Relaxed point defects in Ba4Sb4Te11 (Pnnm)

Each is one defect in a periodic cell, named by the atoms that it adds and removes. Nearby atoms may have rearranged, and its site needn't be the most stable one. Unless it was free, the lattice is the bulk crystal's, which may come from another functional.

One Te vacancy (Ba16Sb16Te43, charge +1, atomic moments summing to 0.5 μB), loosely relaxed in r2SCAN+rVV10:
75
Lattice="-9.6429 0 0 0 0 -9.7706 0 -29.6173 0" pbc="T T T"
Sb -0.252 -27.53 -9.689
Te -7.642 -25.854 -9.749
Te -2.085 -22.634 -9.748
Te -6.691 -21.878 -9.71
Sb -8.199 -19.493 -9.711
Te -8.646 -15.812 -9.731
Sb -4.065 -12.901 -9.702
Te -6.362 -11.236 -9.675
Te -7.614 -6.869 -9.664
Te -1.746 -3.596 -9.749
Te -5.891 -0.985 -9.712
Te -1.645 -26.1 -7.662
Te -4.823 -14.839 -7.728
Te -0.34 -19.951 -7.562
Te -9.401 -9.698 -7.57
Ba -1.511 -16.536 -7.361
Ba -0.792 -6.246 -7.356
Ba -6.262 -27.907 -7.279
Ba -8.873 -23.365 -7.288
Ba -4.094 -21.049 -7.252
Ba -8.146 -13.142 -7.329
Ba -5.54 -8.571 -7.303
Ba -3.226 -1.64 -7.279
Te -4.553 -4.991 -7.2
Te -5.06 -24.523 -7.042
Te -6.432 -18.319 -6.966
Te -9.482 -0.159 -7.015
Te -3.178 -11.339 -6.914
Sb -0.781 -27.647 -5.35
Te -1.067 -13.887 -4.982
Te -7.775 -6.982 -4.96
Sb -6.26 -4.622 -4.968
Te -8.138 -26.053 -4.911
Sb -3.338 -24.93 -4.854
Sb -8.32 -19.42 -4.912
Te -2.796 -18.64 -4.87
Sb -5.062 -16.972 -4.899
Sb -4.601 -12.628 -4.867
Te -6.879 -10.972 -4.872
Te -2.813 -7.775 -4.899
Te -1.5 -3.668 -4.916
Te -5.853 -1.016 -4.95
Te -3.788 -28.649 -4.799
Te -1.872 -22.549 -4.795
Te -6.87 -21.826 -4.828
Te -8.61 -15.721 -4.756
Sb -1.358 -10.189 -4.833
Sb -8.865 -2 -4.686
Te -6.502 -18.236 -2.847
Te -3.234 -11.288 -2.791
Te -5.174 -24.553 -2.684
Te -4.538 -5.167 -2.648
Te -0.094 -0.098 -2.619
Ba -6.412 -27.983 -2.475
Ba -3.361 -1.742 -2.473
Ba -4.131 -20.989 -2.425
Ba -1.529 -16.471 -2.407
Ba -8.148 -13.097 -2.375
Ba -5.633 -8.597 -2.449
Ba -0.737 -6.258 -2.419
Ba -8.969 -23.363 -2.34
Te -0.246 -19.878 -2.183
Te -9.314 -9.694 -2.206
Te -7.95 -3.612 -2.238
Te -1.632 -26.217 -2.01
Te -4.838 -14.767 -2.016
Sb -9.146 -1.922 -0.368
Sb -3.577 -24.998 -0.204
Sb -6.011 -4.59 -0.174
Te -3.809 -28.725 -0.052
Te -3.306 -18.371 -0.053
Sb -5.595 -16.713 -0.04
Te -1.019 -13.794 -0.003
Sb -1.443 -10.11 -0.034
Te -2.953 -7.719 -0.027

One Te vacancy (Ba16Sb16Te43, charge -1, atomic moments summing to 0.5 μB), loosely relaxed in r2SCAN+rVV10:
75
Lattice="-9.6429 0 0 0 0 -9.7706 0 -29.6173 0" pbc="T T T"
Sb -0.315 -27.604 -9.72
Te -6.707 -21.897 -9.726
Sb -8.187 -19.512 -9.713
Te -8.663 -15.798 -9.741
Sb -4.101 -12.862 -9.742
Te -6.409 -11.214 -9.686
Te -7.707 -6.819 -9.692
Te -1.652 -3.617 -9.693
Te -5.808 -1.072 -9.651
Te -1.686 -26.166 -7.701
Te -4.823 -14.806 -7.741
Te -0.332 -19.938 -7.56
Te -9.429 -9.708 -7.539
Ba -1.514 -16.545 -7.367
Ba -0.793 -6.176 -7.354
Ba -6.237 -27.956 -7.296
Ba -8.923 -23.488 -7.33
Ba -4.085 -21.112 -7.265
Ba -8.164 -13.108 -7.327
Ba -5.595 -8.471 -7.32
Te -4.62 -4.942 -7.326
Ba -3.127 -1.594 -7.308
Te -9.446 -0.098 -7.162
Te -5.078 -24.529 -7.089
Te -6.415 -18.325 -6.977
Te -3.24 -11.311 -6.91
Sb -0.657 -27.901 -5.078
Te -1.095 -13.874 -4.999
Te -8.115 -26.095 -4.942
Te -6.891 -21.837 -4.874
Sb -8.324 -19.433 -4.922
Te -2.788 -18.654 -4.879
Sb -5.052 -16.98 -4.907
Te -6.905 -10.932 -4.873
Sb -1.418 -10.12 -4.865
Te -2.881 -7.722 -4.906
Te -7.77 -6.921 -4.95
Te -1.533 -3.637 -4.925
Te -5.767 -1.091 -4.945
Te -3.721 -28.657 -4.835
Sb -3.401 -24.993 -4.828
Te -1.878 -22.602 -4.83
Te -8.622 -15.698 -4.755
Sb -4.637 -12.595 -4.837
Sb -6.106 -4.616 -4.823
Sb -8.815 -2.028 -4.681
Te -6.487 -18.25 -2.856
Te -3.297 -11.217 -2.775
Te -5.203 -24.573 -2.669
Te -9.635 -0.085 -2.663
Ba -6.364 -28.002 -2.518
Ba -4.139 -21.087 -2.455
Te -4.485 -5.107 -2.462
Ba -3.225 -1.728 -2.455
Ba -8.942 -23.475 -2.376
Ba -1.534 -16.483 -2.418
Ba -8.193 -13.045 -2.392
Ba -5.677 -8.467 -2.446
Ba -0.817 -6.151 -2.434
Te -8.007 -3.591 -2.341
Te -0.234 -19.873 -2.195
Te -9.355 -9.646 -2.212
Te -1.641 -26.18 -2.084
Te -4.878 -14.758 -2.021
Te -3.803 -28.693 -0.146
Sb -3.462 -25.039 -0.067
Te -3.316 -18.368 -0.064
Sb -8.941 -2.051 -0.122
Te -7.66 -25.946 -0.013
Te -2.05 -22.6 -0.006
Sb -5.607 -16.71 -0.022
Te -1.04 -13.783 -0.008
Sb -1.46 -10.115 -0.033
Te -2.978 -7.756 -0.024
Sb -6.174 -4.433 -0.006

One interstitial Ba atom (Ba17Sb16Te44, charge +2), loosely relaxed in r2SCAN+rVV10:
77
Lattice="-9.6429 0 0 0 0 -9.7706 0 -29.6173 0" pbc="T T T"
Te -0.974 -13.763 -9.76
Sb -9.296 -2.176 -9.764
Te -7.658 -25.924 -9.662
Te -6.658 -21.713 -9.722
Sb -8.234 -19.369 -9.718
Te -8.623 -15.799 -9.741
Sb -4.019 -12.891 -9.709
Te -6.341 -11.286 -9.728
Te -1.778 -3.977 -9.75
Te -3.841 -29.026 -9.579
Ba -7.464 -29.242 -7.898
Te -1.545 -25.934 -7.75
Te -4.773 -14.82 -7.726
Te -7.695 -3.254 -7.652
Te -0.322 -19.875 -7.54
Te -9.362 -9.812 -7.549
Ba -3.787 -2.253 -7.531
Ba -1.483 -16.45 -7.37
Ba -0.602 -6.383 -7.365
Ba -8.803 -23.247 -7.344
Ba -3.984 -20.74 -7.305
Ba -8.084 -13.175 -7.333
Ba -5.569 -8.821 -7.316
Te -5.085 -24.009 -7.191
Te -4.479 -5.535 -7.131
Te -6.455 -18.217 -6.962
Te -3.12 -11.404 -6.896
Ba -4.496 -27.267 -6.761
Te -0.918 -0.234 -6.772
Te -7.784 -26.384 -5.505
Te -1.022 -13.855 -4.998
Sb -6.187 -4.741 -4.997
Sb -9.007 -1.983 -5.008
Te -5.476 -0.6 -4.989
Sb -0.62 -27.648 -4.879
Sb -8.318 -19.318 -4.906
Te -2.785 -18.491 -4.859
Sb -5.084 -16.864 -4.894
Te -2.725 -7.852 -4.89
Te -7.716 -7.064 -4.903
Te -1.48 -3.813 -4.903
Sb -3.454 -24.603 -4.79
Te -1.788 -22.421 -4.82
Te -6.871 -21.733 -4.826
Te -8.594 -15.716 -4.769
Sb -4.559 -12.674 -4.848
Te -6.855 -11.041 -4.84
Sb -1.284 -10.264 -4.8
Te -3.604 -28.391 -3.746
Te -9.535 -0.022 -2.885
Te -6.489 -18.181 -2.847
Te -3.182 -11.339 -2.777
Te -4.516 -5.167 -2.695
Te -5.201 -24.323 -2.602
Ba -6.578 -27.762 -2.517
Ba -4.106 -20.843 -2.453
Ba -5.509 -8.664 -2.489
Ba -3.026 -1.9 -2.522
Ba -1.506 -16.37 -2.414
Ba -8.123 -13.139 -2.382
Ba -0.634 -6.377 -2.446
Ba -8.859 -23.218 -2.316
Te -1.66 -26.072 -2.216
Te -0.256 -19.8 -2.196
Te -9.252 -9.767 -2.195
Te -7.865 -3.413 -2.057
Te -4.807 -14.759 -2.015
Te -5.856 -1.153 -0.786
Sb -0.412 -27.424 -0.065
Te -2.002 -22.493 -0.055
Te -3.248 -18.288 -0.081
Sb -6.044 -4.757 -0.067
Sb -3.511 -24.823 -0.029
Sb -5.565 -16.675 -0.027
Sb -1.4 -10.144 -0.033
Te -2.932 -7.77 -0.024
Te -7.592 -7.065 -0.004

One interstitial Ba atom (Ba17Sb16Te44, charge +1, atomic moments summing to 0.5 μB), loosely relaxed in r2SCAN+rVV10:
77
Lattice="-9.6429 0 0 0 0 -9.7706 0 -29.6173 0" pbc="T T T"
Te -0.95 -13.748 -9.765
Te -7.577 -7.081 -9.761
Te -1.786 -3.937 -9.765
Te -7.726 -25.952 -9.661
Te -6.702 -21.652 -9.727
Sb -8.274 -19.325 -9.73
Te -8.625 -15.805 -9.74
Sb -4.01 -12.889 -9.708
Te -6.329 -11.283 -9.725
Te -3.876 -29.001 -9.585
Ba -7.532 -29.228 -7.91
Te -4.764 -14.826 -7.73
Te -7.693 -3.289 -7.657
Te -1.543 -26.03 -7.634
Te -0.323 -19.889 -7.529
Te -9.343 -9.787 -7.542
Ba -3.807 -2.237 -7.532
Te -5.094 -23.989 -7.36
Ba -8.812 -23.307 -7.351
Ba -1.471 -16.464 -7.366
Ba -0.57 -6.332 -7.358
Ba -3.965 -20.766 -7.315
Ba -8.064 -13.18 -7.337
Ba -5.551 -8.799 -7.315
Te -4.437 -5.532 -7.121
Te -6.444 -18.23 -6.972
Te -3.101 -11.403 -6.899
Ba -4.582 -27.207 -6.778
Te -0.948 -0.278 -6.798
Te -7.774 -26.316 -5.419
Te -1.002 -13.859 -5.007
Sb -6.146 -4.73 -4.993
Sb -9.053 -1.92 -4.985
Te -5.512 -0.575 -5.009
Sb -0.659 -27.561 -4.906
Sb -8.291 -19.373 -4.912
Te -2.797 -18.486 -4.858
Sb -5.095 -16.864 -4.901
Sb -4.528 -12.684 -4.851
Te -2.694 -7.861 -4.896
Te -7.703 -7.049 -4.904
Te -1.481 -3.809 -4.886
Te -1.799 -22.42 -4.829
Te -6.829 -21.774 -4.84
Te -8.583 -15.73 -4.766
Te -6.823 -11.052 -4.844
Sb -1.255 -10.262 -4.801
Sb -3.477 -24.604 -4.72
Te -3.62 -28.352 -3.785
Te -6.477 -18.196 -2.847
Te -3.162 -11.339 -2.776
Te -9.589 -0.046 -2.829
Te -4.49 -5.169 -2.688
Ba -3.052 -1.869 -2.553
Ba -6.599 -27.783 -2.492
Te -5.214 -24.333 -2.476
Ba -5.48 -8.632 -2.479
Te -1.645 -26.079 -2.353
Ba -4.091 -20.878 -2.439
Ba -1.499 -16.371 -2.421
Ba -8.098 -13.143 -2.381
Ba -0.629 -6.345 -2.443
Ba -8.856 -23.253 -2.346
Te -0.27 -19.798 -2.222
Te -9.23 -9.766 -2.198
Te -4.799 -14.764 -2.013
Te -7.849 -3.454 -2.042
Te -5.864 -1.163 -0.769
Sb -0.485 -27.447 -0.07
Te -3.216 -18.285 -0.085
Sb -3.569 -24.829 -0.005
Te -1.977 -22.54 -0.048
Sb -5.549 -16.695 -0.032
Sb -1.371 -10.158 -0.03
Te -2.902 -7.79 -0.01
Sb -6.054 -4.746 -0.049
Sb -9.288 -2.155 -0.009

One interstitial Sb atom (Ba16Sb17Te44, charge +1), relaxed in r2SCAN+rVV10:
77
Lattice="-9.6429 0 0 0 0 -9.7706 0 -29.6173 0" pbc="T T T"
Te -6.245 -11.046 -9.756
Sb -6.089 -4.559 -9.751
Te -3.785 -28.656 -9.679
Te -6.753 -21.883 -9.74
Sb -8.269 -19.528 -9.731
Sb -4.024 -12.784 -9.662
Te -1.685 -26.182 -7.772
Te -5.06 -14.703 -7.835
Te -7.969 -3.425 -7.71
Te -0.424 -19.96 -7.59
Te -9.375 -9.496 -7.624
Ba -1.974 -16.593 -7.471
Ba -8.198 -12.804 -7.464
Ba -8.979 -23.478 -7.374
Ba -0.693 -6.093 -7.402
Ba -6.369 -27.985 -7.334
Ba -4.121 -21.217 -7.293
Ba -5.431 -8.51 -7.33
Ba -3.31 -1.663 -7.303
Te -5.085 -24.623 -7.117
Te -4.433 -5.056 -7.117
Te -6.493 -18.3 -6.978
Te -2.97 -11.422 -6.98
Te -0.01 -0.029 -6.94
Sb -8.408 -16.123 -6.553
Sb -0.776 -27.706 -4.978
Te -8.127 -26.057 -4.981
Sb -8.422 -19.523 -4.985
Sb -4.472 -12.673 -4.963
Te -7.711 -7.021 -4.954
Sb -6.218 -4.636 -4.953
Te -3.828 -28.582 -4.888
Sb -3.419 -25.004 -4.853
Te -1.903 -22.62 -4.86
Te -6.924 -21.881 -4.927
Te -2.9 -18.742 -4.898
Sb -5.091 -16.99 -4.858
Te -0.777 -14.176 -4.92
Te -6.701 -10.958 -4.901
Te -2.695 -7.748 -4.921
Te -5.821 -0.998 -4.927
Sb -1.227 -10.117 -4.816
Te -1.531 -3.522 -4.842
Sb -8.871 -1.898 -4.844
Te -8.521 -15.983 -3.633
Te -0.003 -29.569 -2.886
Te -6.546 -18.345 -2.87
Te -3.056 -11.395 -2.879
Te -5.207 -24.564 -2.701
Te -4.527 -5.01 -2.71
Ba -6.356 -27.93 -2.519
Ba -4.156 -21.172 -2.476
Ba -5.429 -8.509 -2.548
Ba -0.66 -6.086 -2.459
Ba -3.292 -1.614 -2.485
Ba -8.937 -23.433 -2.406
Ba -1.878 -16.605 -2.319
Ba -8.138 -12.839 -2.326
Te -0.284 -19.922 -2.235
Te -9.283 -9.524 -2.24
Te -1.613 -26.131 -2.117
Te -4.887 -14.644 -2.065
Te -7.931 -3.396 -2.057
Sb -5.699 -16.639 -0.194
Sb -3.517 -25.061 -0.09
Te -3.545 -18.537 -0.062
Sb -1.425 -10.003 -0.058
Te -2.902 -7.636 -0.071
Te -5.847 -0.906 -0.141
Sb -0.256 -27.483 -0.039
Te -7.627 -25.823 -0.029
Te -2.086 -22.631 -0.018
Te -8.752 -15.875 -0.005
Te -1.062 -13.826 -0.044
Te -7.513 -6.969 -0.038
Te -1.986 -3.725 -0.017
Sb -9.344 -2.087 -0.012

One interstitial Sb atom (Ba16Sb17Te44, charge +3), loosely relaxed in r2SCAN+rVV10:
77
Lattice="-9.6429 0 0 0 0 -9.7706 0 -29.6173 0" pbc="T T T"
Te -3.309 -18.327 -9.756
Sb -5.567 -16.635 -9.66
Te -6.332 -11.289 -9.731
Sb -9.383 -2.109 -9.745
Sb -6.137 -4.693 -9.636
Sb -3.469 -24.539 -9.281
Te -1.726 -22.049 -9.238
Te -3.552 -28.667 -8.896
Te -0.227 -20.03 -7.853
Te -1.583 -26.007 -7.719
Te -4.687 -14.746 -7.748
Te -8.02 -3.424 -7.658
Te -9.398 -9.829 -7.579
Ba -1.423 -16.49 -7.399
Ba -8.075 -13.193 -7.359
Ba -0.681 -6.315 -7.414
Ba -5.534 -8.712 -7.327
Ba -3.193 -2.031 -7.263
Ba -6.522 -27.981 -7.201
Ba -8.747 -23.403 -7.238
Ba -4.299 -20.835 -7.131
Te -6.638 -18.263 -7.067
Te -4.547 -5.265 -7.08
Te -5.207 -24.45 -7.015
Te -3.151 -11.459 -6.895
Te -0.112 -0.059 -6.881
Te -5.831 -1.188 -5.19
Sb -5.165 -16.833 -5.141
Te -1.059 -13.874 -5.065
Te -7.806 -7.171 -4.954
Sb -0.995 -27.79 -4.937
Sb -3.343 -24.882 -4.864
Te -2.878 -18.498 -4.941
Te -6.86 -11.034 -4.897
Sb -1.29 -10.237 -4.931
Te -2.769 -7.85 -4.918
Sb -6.341 -4.808 -4.9
Te -8.29 -26.142 -4.798
Te -1.857 -22.522 -4.827
Te -6.854 -21.759 -4.755
Sb -4.585 -12.682 -4.808
Te -1.568 -3.826 -4.806
Sb -9.038 -2.084 -4.768
Sb -8.336 -19.367 -4.718
Te -8.643 -15.733 -4.715
Te -4.095 -28.645 -4.649
Te -6.49 -18.139 -2.94
Te -0.505 -0.13 -2.869
Te -5.174 -24.225 -2.815
Te -3.219 -11.292 -2.774
Te -4.653 -5.278 -2.667
Ba -6.949 -28.614 -2.636
Ba -3.525 -1.992 -2.553
Ba -5.613 -8.676 -2.492
Ba -8.873 -23.352 -2.357
Ba -4.023 -20.825 -2.394
Ba -1.585 -16.407 -2.425
Ba -8.167 -13.09 -2.41
Ba -0.668 -6.349 -2.448
Te -0.258 -19.914 -2.244
Te -9.308 -9.74 -2.191
Te -4.905 -14.851 -2.075
Te -1.721 -26.073 -2.037
Te -7.766 -3.168 -2.014
Sb -4.441 -26.615 -1.2
Te -7.687 -26.1 -0.207
Sb -8.009 -19.466 -0.202
Sb -4.016 -12.872 -0.185
Te -8.629 -15.823 -0.056
Sb -1.469 -10.149 -0.06
Te -2.974 -7.772 -0.055
Te -1.893 -3.91 -0.095
Sb -0.504 -27.65 -0.005
Te -6.609 -21.919 -0.021
Te -0.994 -13.797 -0.01
Te -7.615 -7.037 -0.003
Te -5.581 -0.822 -0.014

One interstitial Sb atom (Ba16Sb17Te44, charge +5), relaxed in r2SCAN+rVV10:
77
Lattice="-9.6429 0 0 0 0 -9.7706 0 -29.6173 0" pbc="T T T"
Te -6.622 -21.57 -9.761
Te -0.854 -13.766 -9.73
Sb -3.887 -12.82 -9.711
Te -6.193 -11.218 -9.696
Sb -1.315 -10.096 -9.742
Te -2.805 -7.717 -9.738
Te -7.435 -7.031 -9.71
Sb -3.819 -24.931 -9.595
Sb -9.227 -2.112 -9.585
Sb -0.703 -27.779 -9.547
Sb -8.224 -19.044 -9.516
Sb -5.939 -4.705 -9.549
Te -3.944 -28.546 -8.871
Te -4.649 -14.817 -7.725
Te -1.873 -26.068 -7.608
Ba -6.973 -28.03 -7.454
Te -0.264 -19.87 -7.469
Te -9.269 -9.794 -7.486
Te -7.844 -3.469 -7.537
Ba -9.027 -23.374 -7.418
Ba -3.755 -20.814 -7.396
Ba -1.398 -16.442 -7.412
Ba -7.897 -13.122 -7.336
Ba -5.364 -8.723 -7.265
Ba -0.522 -6.313 -7.317
Ba -3.363 -2.116 -7.284
Te -5.368 -24.115 -7.146
Te -4.346 -5.367 -6.974
Te -6.295 -18.407 -6.937
Te -0.206 -0.182 -6.852
Te -2.922 -11.471 -6.805
Te -3.981 -28.404 -5.743
Te -0.896 -13.837 -5.183
Te -8.201 -26.038 -5
Sb -0.799 -27.827 -4.877
Sb -3.758 -24.758 -4.914
Te -1.962 -22.534 -4.948
Sb -8.294 -19.008 -4.924
Te -2.706 -18.454 -4.867
Sb -5.01 -16.83 -4.855
Sb -6.147 -4.73 -4.859
Te -5.681 -0.84 -4.883
Te -6.944 -21.591 -4.771
Sb -4.464 -12.641 -4.776
Te -6.708 -10.954 -4.837
Te -2.61 -7.797 -4.815
Te -7.608 -7.084 -4.834
Sb -8.748 -2.055 -4.779
Te -8.447 -15.677 -4.704
Sb -1.134 -10.176 -4.725
Te -1.375 -3.678 -4.749
Te -6.368 -18.197 -2.825
Te -9.544 -0.01 -2.824
Te -3.05 -11.337 -2.711
Ba -6.346 -27.818 -2.596
Ba -0.707 -24.744 -2.622
Te -5.339 -24.293 -2.595
Te -4.47 -5.047 -2.572
Ba -3.978 -20.821 -2.504
Ba -1.48 -16.157 -2.48
Ba -3.106 -1.753 -2.458
Ba -8.032 -13.001 -2.389
Ba -5.364 -8.58 -2.439
Ba -0.502 -6.268 -2.38
Sb -8.159 -22.072 -2.29
Te -0.23 -19.788 -2.072
Te -9.139 -9.666 -2.096
Te -4.75 -14.718 -2.025
Te -7.575 -3.128 -1.865
Te -2.778 -27.279 -1.826
Te -8.174 -25.994 -0.238
Te -3.092 -18.292 -0.15
Te -5.711 -0.844 -0.197
Te -2.081 -22.744 -0.134
Sb -5.405 -16.63 -0.034
Te -8.506 -15.82 -0.019
Te -1.756 -3.87 -0.015

One interstitial Sb atom (Ba16Sb17Te44, charge -1), relaxed in r2SCAN+rVV10:
77
Lattice="-9.6429 0 0 0 0 -9.7706 0 -29.6173 0" pbc="T T T"
Sb -6.187 -4.613 -9.752
Te -7.53 -25.62 -9.74
Sb -8.461 -19.065 -9.688
Sb -5.637 -16.731 -9.738
Te -6.483 -11.22 -9.74
Te -6.739 -21.362 -9.636
Sb -0.639 -27.922 -9.487
Sb -5.329 -24.083 -8.894
Te -4.852 -14.766 -7.774
Te -8.099 -3.623 -7.752
Te -1.48 -25.985 -7.643
Te -9.51 -9.786 -7.596
Te -0.408 -19.826 -7.485
Ba -0.836 -6.252 -7.492
Ba -6.236 -28.02 -7.419
Ba -1.609 -16.444 -7.378
Ba -8.165 -13.151 -7.382
Ba -5.614 -8.608 -7.373
Ba -3.363 -1.751 -7.378
Ba -8.876 -23.277 -7.338
Ba -4.001 -20.971 -7.256
Te -4.498 -5.145 -7.208
Te -6.445 -18.29 -6.974
Te -9.591 -0.206 -6.954
Te -3.271 -11.402 -6.929
Te -5.115 -24.779 -6.204
Te -8.111 -26.111 -5.138
Sb -0.753 -27.864 -5.031
Te -1.091 -13.831 -5.032
Te -2.859 -7.815 -4.964
Te -7.856 -7.045 -5.006
Sb -6.243 -4.72 -5.002
Te -5.902 -1.028 -4.976
Te -6.775 -21.759 -4.899
Te -2.867 -18.52 -4.871
Sb -5.153 -16.873 -4.917
Te -6.926 -10.993 -4.927
Sb -1.411 -10.202 -4.927
Te -1.63 -3.645 -4.881
Te -3.786 -28.712 -4.847
Te -1.711 -22.473 -4.788
Sb -8.303 -19.378 -4.838
Te -8.683 -15.728 -4.816
Sb -4.668 -12.671 -4.847
Sb -8.892 -2.127 -4.73
Sb -2.721 -25.068 -4.398
Te -0.024 -0.093 -2.92
Te -6.428 -18.277 -2.83
Te -3.322 -11.279 -2.798
Te -4.579 -5.166 -2.74
Te -4.88 -24.634 -2.62
Ba -5.663 -8.55 -2.56
Ba -6.472 -27.934 -2.528
Ba -1.651 -16.319 -2.453
Ba -0.903 -6.248 -2.465
Ba -3.465 -1.781 -2.454
Ba -4.02 -20.975 -2.416
Ba -8.207 -13.066 -2.437
Ba -8.727 -23.104 -2.315
Te -9.384 -9.691 -2.277
Te -0.689 -26.18 -2.153
Te -0.334 -19.691 -2.226
Te -8.138 -3.712 -2.141
Te -4.979 -14.797 -2.022
Sb -3.027 -25.278 -0.304
Te -3.326 -28.797 -0.057
Te -3.27 -18.302 -0.09
Sb -4.156 -12.826 -0.063
Sb -1.505 -10.197 -0.128
Te -3.044 -7.839 -0.08
Te -7.631 -7.047 -0.057
Sb -9.122 -2.053 -0.096
Te -6.185 -0.878 -0.121
Te -1.943 -22.656 -0.027
Te -8.816 -15.865 -0.006
Te -1.032 -13.641 -0.044
Te -1.977 -3.763 -0.039

One interstitial Sb atom (Ba16Sb17Te44, charge -3), relaxed in r2SCAN+rVV10:
77
Lattice="-9.6429 0 0 0 0 -9.7706 0 -29.6173 0" pbc="T T T"
Te -1.945 -3.751 -9.767
Te -6.529 -21.591 -9.67
Sb -5.621 -16.763 -9.667
Te -8.782 -16.117 -9.728
Te -6.541 -11.206 -9.69
Sb -6.241 -4.623 -9.682
Sb -8.311 -19.026 -9.568
Sb -5.294 -24.222 -9.519
Sb -0.762 -27.654 -9.37
Te -4.831 -14.736 -7.774
Te -8.126 -3.697 -7.662
Te -9.569 -9.817 -7.578
Te -0.353 -19.855 -7.486
Ba -0.861 -6.277 -7.455
Ba -6.137 -27.991 -7.445
Ba -1.612 -16.432 -7.397
Ba -8.197 -13.19 -7.403
Ba -8.819 -23.408 -7.279
Ba -3.954 -20.991 -7.281
Ba -5.642 -8.612 -7.346
Ba -3.344 -1.77 -7.34
Te -1.633 -26.072 -7.213
Te -4.502 -5.15 -7.14
Te -6.351 -18.321 -6.97
Te -9.551 -0.226 -7.016
Te -3.308 -11.402 -6.899
Te -5.358 -24.458 -6.683
Te -7.937 -26.276 -5.067
Sb -0.648 -27.902 -5.047
Te -1.105 -13.827 -5.015
Te -7.858 -7.053 -4.952
Sb -6.267 -4.698 -4.961
Te -3.723 -28.731 -4.852
Te -1.702 -22.303 -4.865
Te -6.797 -21.642 -4.904
Sb -5.103 -16.843 -4.889
Te -6.972 -11.017 -4.908
Sb -1.436 -10.206 -4.932
Te -2.888 -7.82 -4.92
Te -5.894 -1.002 -4.948
Sb -8.31 -19.279 -4.772
Te -2.817 -18.483 -4.846
Te -8.68 -15.705 -4.774
Sb -4.705 -12.679 -4.822
Te -1.595 -3.619 -4.848
Sb -2.997 -24.799 -4.711
Sb -8.906 -2.006 -4.681
Te -1.028 -25.815 -2.795
Te -5.101 -24.492 -2.831
Te -6.359 -18.274 -2.812
Te -3.372 -11.261 -2.775
Te -4.575 -5.186 -2.705
Te -0.065 -0.144 -2.663
Ba -6.351 -28 -2.482
Ba -5.705 -8.549 -2.502
Ba -8.639 -23.089 -2.368
Ba -3.952 -20.999 -2.408
Ba -1.639 -16.286 -2.377
Ba -8.238 -13.057 -2.364
Ba -0.934 -6.237 -2.423
Ba -3.434 -1.81 -2.424
Te -9.437 -9.69 -2.253
Te -0.214 -19.67 -2.137
Te -8.122 -3.738 -2.104
Te -5.013 -14.813 -1.998
Sb -2.601 -25.547 -0.466
Te -7.71 -25.746 -0.089
Te -3.212 -18.348 -0.083
Sb -4.133 -12.801 -0.108
Sb -1.583 -10.228 -0.127
Sb -9.102 -2.042 -0.082
Te -6.12 -0.972 -0.057
Te -3.374 -28.812 -0.027
Te -1.821 -22.806 -0.015
Te -1.092 -13.577 -0.027
Te -3.097 -7.796 -0.038
Te -7.679 -7.068 -0.006

One interstitial Sb atom (Ba16Sb17Te44, charge +2, atomic moments summing to 0.5 μB), loosely relaxed in r2SCAN+rVV10:
77
Lattice="-9.6429 0 0 0 0 -9.7706 0 -29.6173 0" pbc="T T T"
Te -6.279 -11.033 -9.752
Sb -6.085 -4.561 -9.754
Te -3.787 -28.65 -9.692
Te -6.766 -21.885 -9.742
Sb -8.24 -19.516 -9.737
Sb -4.075 -12.768 -9.641
Te -1.69 -26.184 -7.77
Te -5.098 -14.725 -7.811
Te -7.939 -3.398 -7.717
Te -0.413 -19.871 -7.597
Te -9.389 -9.482 -7.62
Ba -2.013 -16.559 -7.49
Ba -8.259 -12.738 -7.458
Ba -8.984 -23.49 -7.381
Ba -0.694 -6.076 -7.399
Ba -6.374 -27.993 -7.334
Ba -4.099 -21.253 -7.304
Ba -5.431 -8.491 -7.325
Ba -3.314 -1.662 -7.303
Te -5.092 -24.621 -7.116
Te -4.442 -5.058 -7.112
Te -6.446 -18.305 -6.964
Te -2.961 -11.446 -6.966
Te -0.01 -0.029 -6.942
Sb -8.373 -16.168 -6.585
Sb -0.778 -27.715 -4.973
Te -8.133 -26.059 -4.984
Sb -4.476 -12.68 -4.951
Te -3.833 -28.578 -4.892
Sb -3.418 -24.996 -4.859
Te -1.888 -22.612 -4.866
Te -6.909 -21.893 -4.94
Sb -8.406 -19.558 -4.943
Te -2.872 -18.748 -4.913
Te -0.782 -14.194 -4.944
Te -6.701 -10.963 -4.897
Te -2.695 -7.741 -4.921
Te -7.721 -7.035 -4.95
Sb -6.228 -4.644 -4.948
Te -5.822 -0.993 -4.928
Sb -5.044 -16.997 -4.825
Sb -1.229 -10.104 -4.8
Te -1.526 -3.523 -4.846
Sb -8.869 -1.893 -4.843
Te -8.48 -15.998 -3.682
Te 0 -29.568 -2.883
Te -6.536 -18.349 -2.868
Te -3.053 -11.414 -2.87
Te -5.203 -24.557 -2.703
Te -4.523 -5.011 -2.715
Ba -6.353 -27.933 -2.52
Ba -4.14 -21.197 -2.484
Ba -5.424 -8.5 -2.55
Ba -0.659 -6.068 -2.455
Ba -3.291 -1.614 -2.488
Ba -8.939 -23.456 -2.413
Ba -1.87 -16.599 -2.338
Ba -8.161 -12.819 -2.335
Te -0.268 -19.925 -2.227
Te -9.301 -9.52 -2.215
Te -1.631 -26.137 -2.116
Te -4.887 -14.651 -2.054
Te -7.916 -3.388 -2.062
Sb -5.694 -16.653 -0.195
Sb -3.511 -25.061 -0.078
Te -3.542 -18.535 -0.073
Te -2.909 -7.625 -0.065
Te -5.844 -0.904 -0.131
Sb -0.259 -27.48 -0.039
Te -7.629 -25.819 -0.034
Te -2.065 -22.627 -0.024
Te -8.77 -15.903 -0.035
Te -1.087 -13.86 -0.02
Sb -1.456 -9.993 -0.039
Te -7.517 -6.97 -0.039
Te -1.986 -3.728 -0.015
Sb -9.344 -2.091 -0.02
